Relaxed surfaces of Ti4GeSi7 (I212121)

Miller indices refer to the conventional cell with roughly a = 8.3 Å, b = 8.6 Å, c = 9.7 Å. A slab's termination, or an adsorbate's site, needn't be the most stable one. Unless it was free, the lattice is the bulk crystal's, which may come from another functional.

A (312) slab (8 Ge, 56 Si and 32 Ti atoms), relaxed in RPBE with the first 48 atoms held:
96
Lattice="7.7412 0 0 -3.5451 19.5316 0 0 0 22.3837" pbc="T T F"
Si 7.202 0.016 9.732
Ti 4.073 3.251 9.739
Si 6.397 4.878 9.682
Ti 3.212 8.159 9.72
Si 5.477 9.769 9.697
Si 0.042 11.453 9.747
Ti 2.315 13.031 9.728
Si 4.572 14.656 9.709
Ti 1.426 17.911 9.73
Si 1.818 1.627 9.757
Si 0.931 6.473 9.757
Si -0.841 16.299 9.755
Ti 7.196 2.519 10.319
Si 1.698 4.111 10.284
Ge 4.033 5.776 10.332
Ti 6.309 7.395 10.31
Ge 0.837 9.026 10.293
Si 3.187 10.669 10.333
Ti 5.414 12.283 10.305
Si -0.051 13.937 10.262
Si 2.248 15.539 10.313
Ti 4.529 17.173 10.314
Si -0.924 18.794 10.311
Si 4.905 0.887 10.37
Si 3.284 1.909 12.041
Si 1.564 11.663 12.013
Si 0.644 16.553 12.029
Ti 1.027 0.284 12.06
Si 5.613 3.552 12.086
Ti 0.138 5.164 12.062
Si 2.369 6.801 12.064
Si 4.727 8.412 12.089
Ti -0.759 10.036 12.071
Si 3.839 13.257 12.089
Ti -1.621 14.943 12.052
Si 2.95 18.238 12.079
Si 6.402 1.19 12.594
Si 0.961 2.792 12.645
Ti 3.241 4.426 12.646
Si 5.529 6.047 12.643
Si 4.607 10.896 12.616
Ti 1.477 14.18 12.642
Ge 3.745 15.811 12.625
Ti 0.582 19.068 12.637
Si 0.072 7.672 12.702
Ti 2.363 9.304 12.651
Ge -0.8 12.56 12.663
Si -1.646 17.453 12.665
Si 2.605 2.968 7.443
Si 1.714 7.865 7.431
Si 0.844 12.732 7.419
Si 0.03 17.611 7.404
Ti 0.331 1.404 7.492
Si 4.89 4.694 7.482
Ti -0.574 6.276 7.486
Si 4.007 9.506 7.467
Ti -1.465 11.158 7.482
Si 3.141 14.352 7.475
Ti -2.359 15.988 7.494
Si 2.231 19.157 7.473
Ge -2.362 18.534 7.824
Ge 5.643 2.25 7.878
Si 4.767 7.145 7.947
Ti 3.401 0.606 8.047
Si 0.352 3.908 8.042
Ti 2.492 5.503 8.015
Si -0.584 8.784 7.963
Ti 1.622 10.391 8.029
Si 3.871 11.968 8
Ti 0.724 15.244 8.03
Si 2.953 16.801 7.995
Si -1.435 13.649 8.057
Si 2.564 0.622 14.345
Ti 4.835 2.207 14.325
Si 7.029 3.792 14.347
Si 1.672 5.527 14.345
Ti 3.929 7.086 14.331
Ti 3.05 11.954 14.332
Si 4.336 18.436 14.286
Si 6.105 8.673 14.353
Si 0.797 10.382 14.377
Si 5.184 13.568 14.418
Si -0.081 15.234 14.38
Ti 2.145 16.844 14.354
Si -0.295 17.73 14.845
Ti 0.152 1.412 14.866
Si 4.776 4.75 14.898
Ti -0.717 6.311 14.906
Si 1.533 7.993 14.909
Si 3.824 9.599 14.949
Ti -1.624 11.177 14.903
Ti -2.47 16.082 14.907
Si 0.689 12.874 14.956
Si 2.905 14.473 15.002
Ge 2.439 3.132 15.139
Ge 1.989 19.362 15.138

A (312) slab (8 Ge, 56 Si and 32 Ti atoms), relaxed in RPBE with the first 48 atoms held:
96
Lattice="7.7412 0 0 -3.5451 19.5316 0 0 0 22.3837" pbc="T T F"
Ti 0.331 1.404 6.242
Si 2.605 2.968 6.193
Si 4.89 4.694 6.232
Ti -0.574 6.276 6.236
Si 1.714 7.865 6.181
Si 4.007 9.506 6.217
Ti -1.465 11.158 6.232
Si 0.844 12.732 6.169
Si 3.141 14.352 6.225
Ti -2.359 15.988 6.244
Si 0.03 17.611 6.154
Si 2.231 19.157 6.223
Ge 5.643 2.25 6.628
Ge -2.362 18.534 6.574
Si 4.767 7.145 6.697
Si -0.584 8.784 6.713
Si 3.871 11.968 6.75
Si 2.953 16.801 6.745
Ti 3.401 0.606 6.797
Si 0.352 3.908 6.792
Ti 2.492 5.503 6.765
Ti 1.622 10.391 6.779
Si -1.435 13.649 6.807
Ti 0.724 15.244 6.78
Si 6.397 4.878 8.432
Si 5.477 9.769 8.447
Si 7.202 0.016 8.482
Si 1.818 1.627 8.507
Ti 4.073 3.251 8.489
Si 0.931 6.473 8.507
Ti 3.212 8.159 8.47
Si 0.042 11.453 8.497
Ti 2.315 13.031 8.478
Si 4.572 14.656 8.459
Si -0.841 16.299 8.505
Ti 1.426 17.911 8.48
Si 1.698 4.111 9.034
Ge 0.837 9.026 9.043
Si -0.051 13.937 9.012
Si 4.905 0.887 9.12
Ti 7.196 2.519 9.069
Ge 4.033 5.776 9.082
Ti 6.309 7.395 9.06
Si 3.187 10.669 9.083
Ti 5.414 12.283 9.055
Si 2.248 15.539 9.063
Ti 4.529 17.173 9.064
Si -0.924 18.794 9.061
Si 3.304 1.923 10.829
Si 2.389 6.805 10.844
Si 1.579 11.667 10.795
Si 0.667 16.566 10.801
Ti 1.045 0.288 10.855
Si 5.644 3.53 10.878
Ti 0.176 5.167 10.872
Si 4.752 8.39 10.88
Ti -0.723 10.033 10.89
Si 3.873 13.23 10.888
Ti -1.577 14.943 10.873
Si 2.966 18.212 10.873
Si 6.407 1.136 11.382
Ti 3.253 4.429 11.445
Si 5.548 6.004 11.403
Ti 2.37 9.311 11.422
Si 4.625 10.847 11.385
Ti 1.484 14.187 11.395
Ge 3.76 15.756 11.39
Ti 0.592 19.083 11.418
Si 1.035 2.798 11.491
Si 0.135 7.676 11.528
Ge -0.76 12.561 11.48
Si -1.606 17.458 11.463
Si 2.582 0.619 13.146
Ti 4.857 2.196 13.104
Si 7.04 3.775 13.128
Ti 3.959 7.071 13.103
Si 6.116 8.656 13.133
Ti 3.081 11.941 13.105
Ti 2.177 16.835 13.124
Si 4.348 18.423 13.058
Si 1.698 5.532 13.157
Si 0.831 10.382 13.19
Si 5.198 13.553 13.211
Si -0.036 15.235 13.182
Ti 0.163 1.393 13.65
Si -0.26 17.729 13.634
Si 4.797 4.74 13.679
Ti -0.703 6.294 13.682
Si 1.579 7.999 13.713
Si 3.831 9.582 13.724
Ti -1.611 11.156 13.676
Si 0.735 12.882 13.749
Ti -2.448 16.068 13.672
Si 2.909 14.461 13.774
Ge 2.463 3.126 13.948
Ge 1.996 19.347 13.926

A (312) slab (8 Ge, 56 Si and 32 Ti atoms), relaxed in RPBE with the first 48 atoms held:
96
Lattice="7.7412 0 0 -3.5451 19.5316 0 0 0 22.3837" pbc="T T F"
Ge 2.439 3.132 5.995
Ge 1.989 19.362 5.995
Si 2.905 14.473 6.132
Si 4.776 4.75 6.236
Ti -0.717 6.311 6.228
Si 1.533 7.993 6.225
Si 3.824 9.599 6.185
Ti -1.624 11.177 6.231
Si 0.689 12.874 6.178
Ti -2.47 16.082 6.227
Ti 0.152 1.412 6.267
Si -0.295 17.73 6.289
Si 5.184 13.568 6.716
Si 2.564 0.622 6.789
Ti 4.835 2.207 6.809
Si 7.029 3.792 6.787
Si 1.672 5.527 6.789
Ti 3.929 7.086 6.803
Si 6.105 8.673 6.781
Si 0.797 10.382 6.757
Ti 3.05 11.954 6.801
Si -0.081 15.234 6.753
Ti 2.145 16.844 6.78
Si 4.336 18.436 6.847
Si 0.072 7.672 8.432
Si 6.402 1.19 8.54
Si 0.961 2.792 8.489
Ti 3.241 4.426 8.488
Si 5.529 6.047 8.491
Ti 2.363 9.304 8.482
Si 4.607 10.896 8.518
Ge -0.8 12.56 8.47
Ti 1.477 14.18 8.492
Ge 3.745 15.811 8.509
Si -1.646 17.453 8.469
Ti 0.582 19.068 8.497
Si 5.613 3.552 9.047
Si 4.727 8.412 9.045
Si 3.839 13.257 9.045
Ti 1.027 0.284 9.074
Si 3.284 1.909 9.093
Ti 0.138 5.164 9.072
Si 2.369 6.801 9.07
Ti -0.759 10.036 9.063
Si 1.564 11.663 9.12
Ti -1.621 14.943 9.082
Si 0.644 16.553 9.105
Si 2.95 18.238 9.055
Si 4.904 0.891 10.82
Ge 4.013 5.769 10.83
Si 3.166 10.664 10.839
Ti 7.151 2.518 10.892
Si 1.675 4.13 10.891
Ti 6.269 7.396 10.899
Ge 0.804 9.05 10.883
Ti 5.376 12.284 10.895
Si -0.083 13.964 10.908
Si 2.221 15.531 10.853
Ti 4.48 17.174 10.921
Si -0.966 18.815 10.882
Si 1.803 1.664 11.377
Ti 4.077 3.24 11.436
Si 0.917 6.521 11.382
Ti 3.204 8.155 11.422
Si 0.029 11.507 11.407
Ti 2.305 13.024 11.411
Si -0.862 16.356 11.401
Ti 1.412 17.907 11.37
Si 7.174 0.017 11.487
Si 6.33 4.876 11.516
Si 5.428 9.773 11.499
Si 4.511 14.649 11.494
Ti 3.365 0.627 13.106
Si 0.339 3.929 13.11
Ti 2.461 5.517 13.138
Ti 1.587 10.402 13.129
Si -1.447 13.665 13.104
Ti 0.683 15.254 13.125
Si 4.725 7.149 13.244
Si -0.601 8.803 13.206
Si 3.827 11.968 13.195
Si 2.886 16.809 13.195
Ge 5.619 2.254 13.348
Ge -2.377 18.554 13.373
Ti 0.327 1.431 13.67
Si 2.595 2.988 13.715
Si 4.851 4.701 13.708
Ti -0.593 6.299 13.667
Si 1.711 7.882 13.721
Si 3.961 9.502 13.709
Ti -1.482 11.179 13.674
Si 0.849 12.75 13.74
Si 3.092 14.35 13.699
Ti -2.39 16.008 13.656
Si 0.033 17.63 13.737
Si 2.17 19.144 13.697

A (312) slab with H added as an adsorbate (8 Ge, 1 H, 56 Si and 32 Ti atoms), relaxed in RPBE with the first 48 atoms held:
97
Lattice="7.7412 0 0 -3.5451 19.5316 0 0 0 22.3837" pbc="T T F"
Ge 2.439 3.132 5.995
Ge 1.989 19.362 5.995
Si 2.905 14.473 6.132
Si 4.776 4.75 6.236
Ti -0.717 6.311 6.228
Si 1.533 7.993 6.225
Si 3.824 9.599 6.185
Ti -1.624 11.177 6.231
Si 0.689 12.874 6.178
Ti -2.47 16.082 6.227
Ti 0.152 1.412 6.267
Si -0.295 17.73 6.289
Si 5.184 13.568 6.716
Si 2.564 0.622 6.789
Ti 4.835 2.207 6.809
Si 7.029 3.792 6.787
Si 1.672 5.527 6.789
Ti 3.929 7.086 6.803
Si 6.105 8.673 6.781
Si 0.797 10.382 6.757
Ti 3.05 11.954 6.801
Si -0.081 15.234 6.753
Ti 2.145 16.844 6.78
Si 4.336 18.436 6.847
Si 0.072 7.672 8.432
Si 6.402 1.19 8.54
Si 0.961 2.792 8.489
Ti 3.241 4.426 8.488
Si 5.529 6.047 8.491
Ti 2.363 9.304 8.482
Si 4.607 10.896 8.518
Ge -0.8 12.56 8.47
Ti 1.477 14.18 8.492
Ge 3.745 15.811 8.509
Si -1.646 17.453 8.469
Ti 0.582 19.068 8.497
Si 5.613 3.552 9.047
Si 4.727 8.412 9.045
Si 3.839 13.257 9.045
Ti 1.027 0.284 9.074
Si 3.284 1.909 9.093
Ti 0.138 5.164 9.072
Si 2.369 6.801 9.07
Ti -0.759 10.036 9.063
Si 1.564 11.663 9.12
Ti -1.621 14.943 9.082
Si 0.644 16.553 9.105
Si 2.95 18.238 9.055
Si 4.889 0.902 10.822
Ge 4.015 5.775 10.831
Si 3.168 10.667 10.84
Si 2.218 15.529 10.849
Ti 7.146 2.509 10.898
Si 1.67 4.128 10.889
Ti 6.283 7.401 10.895
Ge 0.814 9.052 10.875
Ti 5.381 12.285 10.892
Si -0.082 13.96 10.905
Ti 4.479 17.169 10.916
Si -0.974 18.801 10.881
Si 1.786 1.633 11.352
Si 6.372 4.891 11.427
Si 0.944 6.519 11.389
Ti 3.214 8.163 11.428
Si 0.035 11.505 11.407
Ti 2.306 13.024 11.411
Si -0.865 16.346 11.399
Ti 1.403 17.906 11.372
Si 7.151 0.003 11.483
Ti 4.045 3.247 11.519
Si 5.426 9.776 11.505
Si 4.508 14.646 11.495
Ti 3.35 0.621 13.109
Si 0.275 3.918 13.101
Ti 1.595 10.394 13.128
Si -1.445 13.662 13.099
Ti 0.682 15.249 13.122
Ti 2.502 5.475 13.154
Si -0.585 8.807 13.188
Si 3.831 11.975 13.191
Si 2.882 16.796 13.181
Si 4.742 7.213 13.277
Ge 5.593 2.231 13.392
Ge -2.389 18.54 13.374
Si 5.021 4.777 13.542
Ti 0.285 1.405 13.642
Si 2.452 2.946 13.71
Ti -0.569 6.31 13.652
Si 1.744 7.848 13.718
Si 3.963 9.531 13.74
Ti -1.477 11.181 13.673
Si 0.858 12.744 13.739
Si 3.09 14.347 13.708
Ti -2.394 15.998 13.657
Si 0.029 17.627 13.739
Si 2.162 19.133 13.701
H 2.732 4.199 14.714

A (312) slab with H added as an adsorbate (8 Ge, 1 H, 56 Si and 32 Ti atoms), relaxed in RPBE with the first 48 atoms held:
97
Lattice="7.7412 0 0 -3.5451 19.5316 0 0 0 22.3837" pbc="T T F"
Ge 2.439 3.132 5.995
Ge 1.989 19.362 5.995
Si 2.905 14.473 6.132
Si 4.776 4.75 6.236
Ti -0.717 6.311 6.228
Si 1.533 7.993 6.225
Si 3.824 9.599 6.185
Ti -1.624 11.177 6.231
Si 0.689 12.874 6.178
Ti -2.47 16.082 6.227
Ti 0.152 1.412 6.267
Si -0.295 17.73 6.289
Si 5.184 13.568 6.716
Si 2.564 0.622 6.789
Ti 4.835 2.207 6.809
Si 7.029 3.792 6.787
Si 1.672 5.527 6.789
Ti 3.929 7.086 6.803
Si 6.105 8.673 6.781
Si 0.797 10.382 6.757
Ti 3.05 11.954 6.801
Si -0.081 15.234 6.753
Ti 2.145 16.844 6.78
Si 4.336 18.436 6.847
Si 0.072 7.672 8.432
Si 6.402 1.19 8.54
Si 0.961 2.792 8.489
Ti 3.241 4.426 8.488
Si 5.529 6.047 8.491
Ti 2.363 9.304 8.482
Si 4.607 10.896 8.518
Ge -0.8 12.56 8.47
Ti 1.477 14.18 8.492
Ge 3.745 15.811 8.509
Si -1.646 17.453 8.469
Ti 0.582 19.068 8.497
Si 5.613 3.552 9.047
Si 4.727 8.412 9.045
Si 3.839 13.257 9.045
Ti 1.027 0.284 9.074
Si 3.284 1.909 9.093
Ti 0.138 5.164 9.072
Si 2.369 6.801 9.07
Ti -0.759 10.036 9.063
Si 1.564 11.663 9.12
Ti -1.621 14.943 9.082
Si 0.644 16.553 9.105
Si 2.95 18.238 9.055
Si 4.902 0.893 10.818
Ge 3.999 5.788 10.828
Si 3.175 10.662 10.825
Si 2.222 15.527 10.848
Ti 7.153 2.517 10.887
Si 1.673 4.124 10.893
Ti 6.275 7.392 10.879
Ge 0.802 9.04 10.869
Ti 5.371 12.28 10.916
Si -0.073 13.966 10.905
Ti 4.481 17.173 10.919
Si -0.964 18.814 10.881
Si 1.803 1.658 11.376
Ti 4.073 3.242 11.436
Si 0.912 6.509 11.385
Si 5.477 9.775 11.437
Si 0.037 11.509 11.386
Ti 2.314 13.016 11.416
Si -0.86 16.356 11.401
Ti 1.414 17.907 11.372
Si 7.172 0.016 11.486
Si 6.317 4.87 11.505
Si 4.514 14.653 11.496
Ti 3.191 8.178 11.552
Ti 3.367 0.626 13.103
Si 0.326 3.918 13.111
Ti 2.462 5.505 13.149
Ti 1.574 10.408 13.083
Si -1.447 13.689 13.099
Ti 0.69 15.257 13.122
Si 4.784 7.13 13.2
Si 2.892 16.811 13.194
Ge 5.622 2.245 13.333
Si -0.722 8.805 13.277
Si 3.819 11.963 13.256
Ge -2.374 18.556 13.364
Si 1.511 7.814 13.637
Ti -1.437 11.216 13.637
Ti 0.323 1.424 13.671
Si 2.586 2.981 13.713
Si 4.84 4.676 13.709
Ti -0.619 6.268 13.672
Si 0.885 12.757 13.728
Si 3.101 14.347 13.706
Ti -2.384 16.017 13.659
Si 0.037 17.631 13.74
Si 2.172 19.14 13.703
Si 4.061 9.563 13.785
H 3.766 9.298 15.251

A (312) slab with H added as an adsorbate (8 Ge, 1 H, 56 Si and 32 Ti atoms), relaxed in RPBE with the first 48 atoms held:
97
Lattice="7.7412 0 0 -3.5451 19.5316 0 0 0 22.3837" pbc="T T F"
Ti 0.331 1.404 6.242
Si 2.605 2.968 6.193
Si 4.89 4.694 6.232
Ti -0.574 6.276 6.236
Si 1.714 7.865 6.181
Si 4.007 9.506 6.217
Ti -1.465 11.158 6.232
Si 0.844 12.732 6.169
Si 3.141 14.352 6.225
Ti -2.359 15.988 6.244
Si 0.03 17.611 6.154
Si 2.231 19.157 6.223
Ge 5.643 2.25 6.628
Ge -2.362 18.534 6.574
Si 4.767 7.145 6.697
Si -0.584 8.784 6.713
Si 3.871 11.968 6.75
Si 2.953 16.801 6.745
Ti 3.401 0.606 6.797
Si 0.352 3.908 6.792
Ti 2.492 5.503 6.765
Ti 1.622 10.391 6.779
Si -1.435 13.649 6.807
Ti 0.724 15.244 6.78
Si 6.397 4.878 8.432
Si 5.477 9.769 8.447
Si 7.202 0.016 8.482
Si 1.818 1.627 8.507
Ti 4.073 3.251 8.489
Si 0.931 6.473 8.507
Ti 3.212 8.159 8.47
Si 0.042 11.453 8.497
Ti 2.315 13.031 8.478
Si 4.572 14.656 8.459
Si -0.841 16.299 8.505
Ti 1.426 17.911 8.48
Si 1.698 4.111 9.034
Ge 0.837 9.026 9.043
Si -0.051 13.937 9.012
Si 4.905 0.887 9.12
Ti 7.196 2.519 9.069
Ge 4.033 5.776 9.082
Ti 6.309 7.395 9.06
Si 3.187 10.669 9.083
Ti 5.414 12.283 9.055
Si 2.248 15.539 9.063
Ti 4.529 17.173 9.064
Si -0.924 18.794 9.061
Ti 1.041 0.288 10.849
Si 3.305 1.921 10.825
Si 2.388 6.807 10.842
Si 1.573 11.671 10.786
Ti -1.587 14.949 10.849
Si 0.673 16.549 10.803
Si 5.644 3.532 10.876
Ti 0.174 5.167 10.869
Si 4.748 8.39 10.88
Ti -0.711 10.04 10.914
Si 3.871 13.238 10.874
Si 2.969 18.217 10.877
Si 6.406 1.141 11.38
Ti 3.252 4.43 11.448
Si 5.548 6.006 11.404
Ti 2.366 9.318 11.426
Si 4.623 10.85 11.366
Ge -0.797 12.567 11.423
Ge 3.761 15.764 11.388
Ti 0.597 19.08 11.418
Si 1.039 2.799 11.492
Si 0.134 7.671 11.529
Ti 1.498 14.172 11.525
Si -1.597 17.464 11.454
Si 2.581 0.624 13.132
Ti 4.854 2.197 13.1
Si 7.035 3.773 13.116
Ti 3.954 7.066 13.101
Si 6.122 8.633 13.131
Ti 3.104 11.938 13.074
Si -0.103 15.249 13.142
Ti 2.168 16.839 13.135
Si 4.357 18.432 13.058
Si 1.692 5.526 13.158
Si 0.845 10.38 13.258
Si -2.412 13.55 13.289
Ti -1.645 11.123 13.638
Si -0.257 17.751 13.637
Ti 0.167 1.398 13.651
Si 4.789 4.737 13.681
Ti -0.708 6.283 13.688
Si 1.573 7.998 13.718
Si 3.805 9.573 13.712
Si 3.115 14.529 13.708
Ti -2.433 16.094 13.678
Si 0.648 12.801 13.806
Ge 2.005 19.355 13.918
Ge 2.458 3.124 13.956
H 0.845 13.082 15.285

A (312) slab with N added as an adsorbate (8 Ge, 1 N, 56 Si and 32 Ti atoms), relaxed in RPBE with the first 48 atoms held:
97
Lattice="7.7412 0 0 -3.5451 19.5316 0 0 0 22.3837" pbc="T T F"
Ti 0.331 1.404 6.242
Si 2.605 2.968 6.193
Si 4.89 4.694 6.232
Ti -0.574 6.276 6.236
Si 1.714 7.865 6.181
Si 4.007 9.506 6.217
Ti -1.465 11.158 6.232
Si 0.844 12.732 6.169
Si 3.141 14.352 6.225
Ti -2.359 15.988 6.244
Si 0.03 17.611 6.154
Si 2.231 19.157 6.223
Ge 5.643 2.25 6.628
Ge -2.362 18.534 6.574
Si 4.767 7.145 6.697
Si -0.584 8.784 6.713
Si 3.871 11.968 6.75
Si 2.953 16.801 6.745
Ti 3.401 0.606 6.797
Si 0.352 3.908 6.792
Ti 2.492 5.503 6.765
Ti 1.622 10.391 6.779
Si -1.435 13.649 6.807
Ti 0.724 15.244 6.78
Si 6.397 4.878 8.432
Si 5.477 9.769 8.447
Si 7.202 0.016 8.482
Si 1.818 1.627 8.507
Ti 4.073 3.251 8.489
Si 0.931 6.473 8.507
Ti 3.212 8.159 8.47
Si 0.042 11.453 8.497
Ti 2.315 13.031 8.478
Si 4.572 14.656 8.459
Si -0.841 16.299 8.505
Ti 1.426 17.911 8.48
Si 1.698 4.111 9.034
Ge 0.837 9.026 9.043
Si -0.051 13.937 9.012
Si 4.905 0.887 9.12
Ti 7.196 2.519 9.069
Ge 4.033 5.776 9.082
Ti 6.309 7.395 9.06
Si 3.187 10.669 9.083
Ti 5.414 12.283 9.055
Si 2.248 15.539 9.063
Ti 4.529 17.173 9.064
Si -0.924 18.794 9.061
Ti 1.05 0.3 10.837
Si 3.303 1.928 10.825
Si 2.391 6.809 10.845
Si 1.583 11.672 10.78
Si 0.659 16.562 10.797
Si 2.959 18.237 10.841
Si 5.645 3.541 10.877
Ti 0.174 5.171 10.869
Si 4.759 8.395 10.879
Ti -0.722 10.036 10.888
Si 3.868 13.245 10.887
Ti -1.589 14.945 10.864
Si 6.413 1.153 11.393
Ti 3.255 4.435 11.449
Si 5.55 6.011 11.402
Ti 2.378 9.318 11.423
Si 4.628 10.855 11.379
Ti 1.479 14.193 11.444
Ge 3.75 15.802 11.353
Ti 0.591 19.09 11.441
Si 1.036 2.803 11.496
Si 0.137 7.68 11.524
Ge -0.756 12.56 11.466
Si -1.585 17.475 11.477
Si 4.378 18.49 12.967
Ti 4.839 2.211 13.092
Si 7.041 3.783 13.131
Ti 3.962 7.075 13.098
Si 6.123 8.658 13.123
Ti 3.06 11.922 13.094
Si 2.573 0.633 13.167
Si 1.694 5.537 13.159
Si 0.831 10.357 13.204
Si 5.234 13.535 13.156
Si -0.118 15.226 13.185
Ti 2.252 16.803 13.258
Ti 0.161 1.413 13.672
Si 4.797 4.748 13.682
Ti -0.704 6.298 13.683
Si 1.589 7.999 13.723
Si 3.83 9.588 13.731
Ti -1.605 11.155 13.69
Si -0.3 17.75 13.686
Si 0.66 12.822 13.768
Si 2.893 14.284 13.803
Ti -2.61 16.1 13.755
Ge 2.454 3.134 13.947
Ge 2.009 19.386 13.914
N 3.326 15.794 14.569

A (312) slab with N added as an adsorbate (8 Ge, 1 N, 56 Si and 32 Ti atoms), relaxed in RPBE with the first 48 atoms held:
97
Lattice="7.7412 0 0 -3.5451 19.5316 0 0 0 22.3837" pbc="T T F"
Ge 2.439 3.132 5.995
Ge 1.989 19.362 5.995
Si 2.905 14.473 6.132
Si 4.776 4.75 6.236
Ti -0.717 6.311 6.228
Si 1.533 7.993 6.225
Si 3.824 9.599 6.185
Ti -1.624 11.177 6.231
Si 0.689 12.874 6.178
Ti -2.47 16.082 6.227
Ti 0.152 1.412 6.267
Si -0.295 17.73 6.289
Si 5.184 13.568 6.716
Si 2.564 0.622 6.789
Ti 4.835 2.207 6.809
Si 7.029 3.792 6.787
Si 1.672 5.527 6.789
Ti 3.929 7.086 6.803
Si 6.105 8.673 6.781
Si 0.797 10.382 6.757
Ti 3.05 11.954 6.801
Si -0.081 15.234 6.753
Ti 2.145 16.844 6.78
Si 4.336 18.436 6.847
Si 0.072 7.672 8.432
Si 6.402 1.19 8.54
Si 0.961 2.792 8.489
Ti 3.241 4.426 8.488
Si 5.529 6.047 8.491
Ti 2.363 9.304 8.482
Si 4.607 10.896 8.518
Ge -0.8 12.56 8.47
Ti 1.477 14.18 8.492
Ge 3.745 15.811 8.509
Si -1.646 17.453 8.469
Ti 0.582 19.068 8.497
Si 5.613 3.552 9.047
Si 4.727 8.412 9.045
Si 3.839 13.257 9.045
Ti 1.027 0.284 9.074
Si 3.284 1.909 9.093
Ti 0.138 5.164 9.072
Si 2.369 6.801 9.07
Ti -0.759 10.036 9.063
Si 1.564 11.663 9.12
Ti -1.621 14.943 9.082
Si 0.644 16.553 9.105
Si 2.95 18.238 9.055
Si 4.893 0.892 10.828
Ge 4.017 5.766 10.813
Si 3.163 10.66 10.838
Ti 7.16 2.518 10.892
Si 1.684 4.124 10.889
Ti 6.265 7.396 10.9
Ge 0.799 9.048 10.881
Ti 5.375 12.28 10.893
Si -0.084 13.954 10.908
Si 2.22 15.523 10.851
Ti 4.473 17.162 10.895
Si -0.965 18.791 10.863
Si 1.809 1.633 11.342
Si 0.909 6.519 11.372
Ti 3.197 8.147 11.424
Si 0.024 11.501 11.406
Ti 2.302 13.017 11.415
Si -0.867 16.339 11.402
Ti 1.414 17.897 11.384
Si 7.145 0.003 11.485
Ti 4.087 3.235 11.469
Si 6.338 4.878 11.514
Si 5.425 9.77 11.498
Si 4.512 14.645 11.497
Si 0.335 3.955 13.092
Ti 2.479 5.556 13.118
Ti 1.583 10.408 13.124
Si -1.457 13.665 13.111
Ti 0.69 15.245 13.116
Ti 3.289 0.673 13.241
Si -0.604 8.806 13.198
Si 3.831 11.966 13.196
Si 2.888 16.794 13.216
Ge -2.42 18.492 13.178
Ge 5.703 2.263 13.349
Si 4.722 7.166 13.258
Si 4.891 4.733 13.735
Ti -0.592 6.305 13.676
Si 1.71 7.892 13.733
Si 3.951 9.503 13.715
Ti -1.483 11.179 13.676
Si 0.847 12.751 13.741
Si 3.092 14.342 13.701
Ti -2.39 15.997 13.675
Si 0.03 17.609 13.744
Si 2.166 19.117 13.729
Ti 0.463 1.4 13.763
Si 2.683 3.194 13.777
N 2.232 1.714 14.574

A (312) slab with N added as an adsorbate (8 Ge, 1 N, 56 Si and 32 Ti atoms), relaxed in RPBE with the first 48 atoms held:
97
Lattice="7.7412 0 0 -3.5451 19.5316 0 0 0 22.3837" pbc="T T F"
Ti 0.331 1.404 6.242
Si 2.605 2.968 6.193
Si 4.89 4.694 6.232
Ti -0.574 6.276 6.236
Si 1.714 7.865 6.181
Si 4.007 9.506 6.217
Ti -1.465 11.158 6.232
Si 0.844 12.732 6.169
Si 3.141 14.352 6.225
Ti -2.359 15.988 6.244
Si 0.03 17.611 6.154
Si 2.231 19.157 6.223
Ge 5.643 2.25 6.628
Ge -2.362 18.534 6.574
Si 4.767 7.145 6.697
Si -0.584 8.784 6.713
Si 3.871 11.968 6.75
Si 2.953 16.801 6.745
Ti 3.401 0.606 6.797
Si 0.352 3.908 6.792
Ti 2.492 5.503 6.765
Ti 1.622 10.391 6.779
Si -1.435 13.649 6.807
Ti 0.724 15.244 6.78
Si 6.397 4.878 8.432
Si 5.477 9.769 8.447
Si 7.202 0.016 8.482
Si 1.818 1.627 8.507
Ti 4.073 3.251 8.489
Si 0.931 6.473 8.507
Ti 3.212 8.159 8.47
Si 0.042 11.453 8.497
Ti 2.315 13.031 8.478
Si 4.572 14.656 8.459
Si -0.841 16.299 8.505
Ti 1.426 17.911 8.48
Si 1.698 4.111 9.034
Ge 0.837 9.026 9.043
Si -0.051 13.937 9.012
Si 4.905 0.887 9.12
Ti 7.196 2.519 9.069
Ge 4.033 5.776 9.082
Ti 6.309 7.395 9.06
Si 3.187 10.669 9.083
Ti 5.414 12.283 9.055
Si 2.248 15.539 9.063
Ti 4.529 17.173 9.064
Si -0.924 18.794 9.061
Si 3.297 1.924 10.813
Si 2.394 6.802 10.849
Si 1.578 11.672 10.79
Si 0.669 16.568 10.801
Ti 1.047 0.289 10.853
Si 5.636 3.537 10.874
Ti 0.164 5.168 10.863
Si 4.747 8.414 10.855
Ti -0.717 10.047 10.868
Si 3.873 13.24 10.887
Ti -1.576 14.947 10.872
Si 2.975 18.216 10.873
Si 6.415 1.14 11.377
Si 5.54 6.039 11.366
Ti 2.37 9.32 11.441
Si 4.631 10.864 11.394
Ti 1.487 14.192 11.4
Ge 3.761 15.761 11.389
Ti 0.6 19.088 11.418
Si 1.033 2.798 11.49
Ti 3.243 4.432 11.477
Si 0.169 7.692 11.54
Ge -0.758 12.566 11.485
Si -1.604 17.462 11.463
Si 6.148 8.726 13.018
Ti 4.839 2.165 13.085
Si 7.052 3.763 13.089
Ti 3.066 11.954 13.095
Ti 2.181 16.837 13.118
Si 4.355 18.425 13.053
Si 2.589 0.596 13.156
Si 1.628 5.527 13.155
Ti 4.039 7.029 13.246
Si 0.821 10.399 13.211
Si 5.202 13.557 13.215
Si -0.038 15.238 13.187
Si -0.252 17.724 13.642
Ti 0.168 1.395 13.666
Si 4.738 4.546 13.728
Si 1.563 8.029 13.747
Si 3.84 9.613 13.729
Ti -1.618 11.172 13.695
Ti -2.449 16.071 13.676
Ti -0.844 6.337 13.754
Si 0.727 12.886 13.751
Si 2.908 14.466 13.771
Ge 1.99 19.347 13.931
Ge 2.384 3.061 13.984
N 5.11 6.019 14.577
